Relaxed surfaces of ScCoGa5 (P4/mmm)

Miller indices refer to the conventional cell with roughly a = 4.1 Å, c = 6.6 Å. A slab's termination, or an adsorbate's site, needn't be the most stable one. Unless it was free, the lattice is the bulk crystal's, which may come from another functional.

A (112) slab (5 Co, 25 Ga and 5 Sc atoms), relaxed in r2SCAN:
35
Lattice="5.7966 0 0 0 8.7601 0 0 0 24.0617" pbc="T T F"
Ga 1.402 2.45 7.307
Ga 4.395 2.45 7.307
Ga 2.898 4.995 7.464
Sc 0 4.992 7.742
Ga 1.47 7.483 7.671
Ga 4.326 7.483 7.671
Co 2.898 0.692 7.831
Ga 1.4 0.527 9.593
Ga 4.397 0.527 9.593
Ga 0 3.035 9.846
Co 0 7.334 9.842
Sc 2.898 2.977 9.921
Ga 1.528 5.479 10.006
Ga 4.269 5.479 10.006
Ga 1.423 7.363 11.777
Ga 4.374 7.363 11.777
Sc 0 1.089 12.031
Ga 2.898 1.089 12.031
Co 2.898 5.469 12.031
Ga 1.423 3.575 12.284
Ga 4.374 3.575 12.284
Ga 1.528 5.46 14.055
Ga 4.269 5.46 14.055
Sc 2.898 7.961 14.141
Co 0 3.604 14.22
Ga 0 7.903 14.215
Ga 1.4 1.651 14.468
Ga 4.397 1.651 14.468
Co 2.898 1.486 16.231
Sc 0 5.947 16.319
Ga 1.47 3.455 16.391
Ga 4.326 3.455 16.391
Ga 2.898 5.943 16.597
Ga 1.402 8.488 16.755
Ga 4.395 8.488 16.755

A (001) slab (2 Co, 10 Ga and 2 Sc atoms), relaxed in r2SCAN with the first 5 atoms held:
14
Lattice="4.0988 0 0 0 4.0988 0 0 0 26.0394" pbc="T T F"
Co 0 0 10.734
Ga 2.049 0 12.021
Ga 0 2.049 12.021
Sc 0 0 14.018
Ga 2.049 2.049 14.018
Sc 0 0 7.548
Ga 2.049 2.049 7.502
Ga 2.049 0 9.442
Ga 0 2.049 9.442
Ga 2.049 0 16.037
Ga 0 2.049 16.037
Co 0 0 17.355
Ga 2.049 0 18.627
Ga 0 2.049 18.627

A (113) slab (12 Co, 60 Ga and 12 Sc atoms), relaxed in r2SCAN:
84
Lattice="5.7966 0 0 0 21.7936 0 0 0 25.3817" pbc="T T F"
Ga 2.898 0.333 7.439
Sc 0 0.238 7.63
Ga 1.47 2.593 8.043
Ga 4.327 2.593 8.043
Ga 1.395 13.537 8.17
Ga 4.401 13.537 8.17
Ga 1.492 17.179 8.235
Ga 4.304 17.179 8.235
Ga 1.432 6.259 8.39
Ga 4.365 6.259 8.39
Co 0 15.384 8.506
Co 2.898 4.454 8.591
Ga 2.898 8.663 9.02
Ga 0 19.482 8.98
Sc 2.898 19.566 9.12
Sc 0 8.564 9.282
Ga 1.409 10.956 9.593
Ga 4.387 10.956 9.593
Ga 1.516 0.118 9.895
Ga 4.28 0.118 9.895
Co 2.898 12.883 9.877
Co 0 1.984 10.115
Ga 1.408 3.937 10.278
Ga 4.388 3.937 10.278
Ga 1.497 14.916 10.272
Ga 4.299 14.916 10.272
Sc 0 17.211 10.945
Ga 2.898 17.272 10.907
Ga 0 6.316 11.027
Sc 2.898 6.274 11.138
Ga 1.508 8.685 11.63
Ga 4.289 8.685 11.63
Ga 1.414 19.595 11.587
Ga 4.383 19.595 11.587
Co 0 10.552 11.797
Ga 1.481 12.427 11.785
Ga 4.316 12.427 11.785
Co 2.898 21.477 11.877
Ga 1.423 1.589 11.998
Ga 4.374 1.589 11.998
Ga 0 14.857 12.625
Sc 0 3.979 12.725
Sc 2.898 14.836 12.657
Ga 2.898 3.958 12.756
Ga 1.475 17.226 13.384
Ga 4.321 17.226 13.384
Co 0 19.131 13.505
Ga 1.418 6.388 13.597
Ga 4.379 6.388 13.597
Co 2.898 8.263 13.584
Ga 1.39 10.13 13.751
Ga 4.406 10.13 13.751
Ga 1.484 21.014 13.794
Ga 4.312 21.014 13.794
Sc 0 12.541 14.244
Sc 2.898 1.604 14.436
Ga 2.898 12.498 14.355
Ga 0 1.543 14.474
Ga 1.401 3.899 15.11
Ga 4.395 3.899 15.11
Ga 1.49 14.878 15.104
Ga 4.307 14.878 15.104
Co 2.898 16.831 15.267
Co 0 5.932 15.505
Ga 1.382 18.697 15.487
Ga 4.415 18.697 15.487
Ga 1.489 7.859 15.789
Ga 4.308 7.859 15.789
Sc 2.898 10.251 16.1
Sc 0 21.043 16.261
Ga 0 10.152 16.362
Ga 2.898 21.126 16.402
Co 0 14.361 16.791
Co 2.898 3.431 16.876
Ga 1.467 12.556 16.992
Ga 4.33 12.556 16.992
Ga 1.406 1.636 17.147
Ga 4.39 1.636 17.147
Ga 1.503 5.278 17.212
Ga 4.294 5.278 17.212
Ga 1.429 16.222 17.339
Ga 4.368 16.222 17.339
Sc 2.898 18.577 17.752
Ga 0 18.482 17.942

A (100) slab (4 Co, 20 Ga and 4 Sc atoms), relaxed in r2SCAN with the first 14 atoms held:
28
Lattice="4.0988 0 0 0 6.5681 0 0 0 29.2457" pbc="T T F"
Sc 0 0 11.549
Ga 2.049 1.997 11.549
Co 0 3.284 11.549
Ga 2.049 4.571 11.549
Ga 2.049 0 13.598
Ga 0 1.997 13.598
Ga 0 4.571 13.598
Sc 0 0 15.648
Ga 2.049 1.997 15.648
Co 0 3.284 15.648
Ga 2.049 4.571 15.648
Ga 2.049 0 17.697
Ga 0 1.997 17.697
Ga 0 4.571 17.697
Ga 2.049 1.996 7.265
Ga 2.049 4.572 7.265
Sc 0 0 7.509
Co 0 3.284 7.526
Ga 2.049 0 9.464
Ga 0 2 9.488
Ga 0 4.568 9.488
Sc 0 0 19.658
Ga 2.049 1.983 19.83
Co 0 3.284 19.755
Ga 2.049 4.585 19.83
Ga 2.049 0 21.925
Ga 0 1.954 21.884
Ga 0 4.614 21.884

A (102) slab (8 Co, 40 Ga and 8 Sc atoms), relaxed in r2SCAN:
56
Lattice="8.1976 0 0 0 10.5043 0 0 0 25.1515" pbc="T T F"
Ga 2.049 8.952 7.565
Ga 2.049 1.159 7.993
Ga 6.148 1.245 8.001
Ga 0.006 4.469 8.351
Ga 4.092 4.469 8.351
Co 4.109 2.143 8.824
Co 8.187 2.143 8.824
Sc 0.113 7.304 8.782
Sc 3.985 7.304 8.782
Ga 4.114 10.162 8.75
Ga 8.182 10.162 8.75
Ga 2.049 3.018 9.724
Ga 6.148 3.073 9.755
Ga 6.148 5.783 9.918
Ga 2.049 5.682 10.016
Ga 6.148 8.642 10.029
Ga 2.049 8.601 10.252
Ga 0.006 1.224 10.953
Ga 4.093 1.224 10.953
Co 4.114 9.328 11.252
Co 8.183 9.328 11.252
Sc 0.003 4.107 11.411
Sc 4.095 4.107 11.411
Ga 4.113 6.944 11.577
Ga 8.184 6.944 11.577
Ga 6.148 10.072 12.248
Ga 2.049 10.116 12.276
Ga 2.049 2.503 12.587
Ga 6.148 2.512 12.565
Ga 2.049 5.447 12.904
Ga 6.148 5.404 12.875
Ga 0.014 8.575 13.574
Ga 4.085 8.575 13.574
Sc 4.102 0.909 13.74
Sc 8.194 0.909 13.74
Co 0.015 6.191 13.9
Co 4.084 6.191 13.9
Ga 4.105 3.791 14.199
Ga 8.192 3.791 14.199
Ga 6.148 6.918 14.9
Ga 2.049 6.878 15.122
Ga 6.148 9.837 15.136
Ga 2.049 9.737 15.234
Ga 2.049 1.942 15.397
Ga 6.148 1.997 15.428
Co 0.011 2.872 16.328
Co 4.088 2.872 16.328
Ga 0.015 5.357 16.401
Ga 4.084 5.357 16.401
Sc 4.212 8.215 16.369
Sc 8.084 8.215 16.369
Ga 4.105 0.546 16.8
Ga 8.191 0.546 16.8
Ga 2.049 3.77 17.15
Ga 6.148 3.856 17.158
Ga 6.148 6.567 17.586
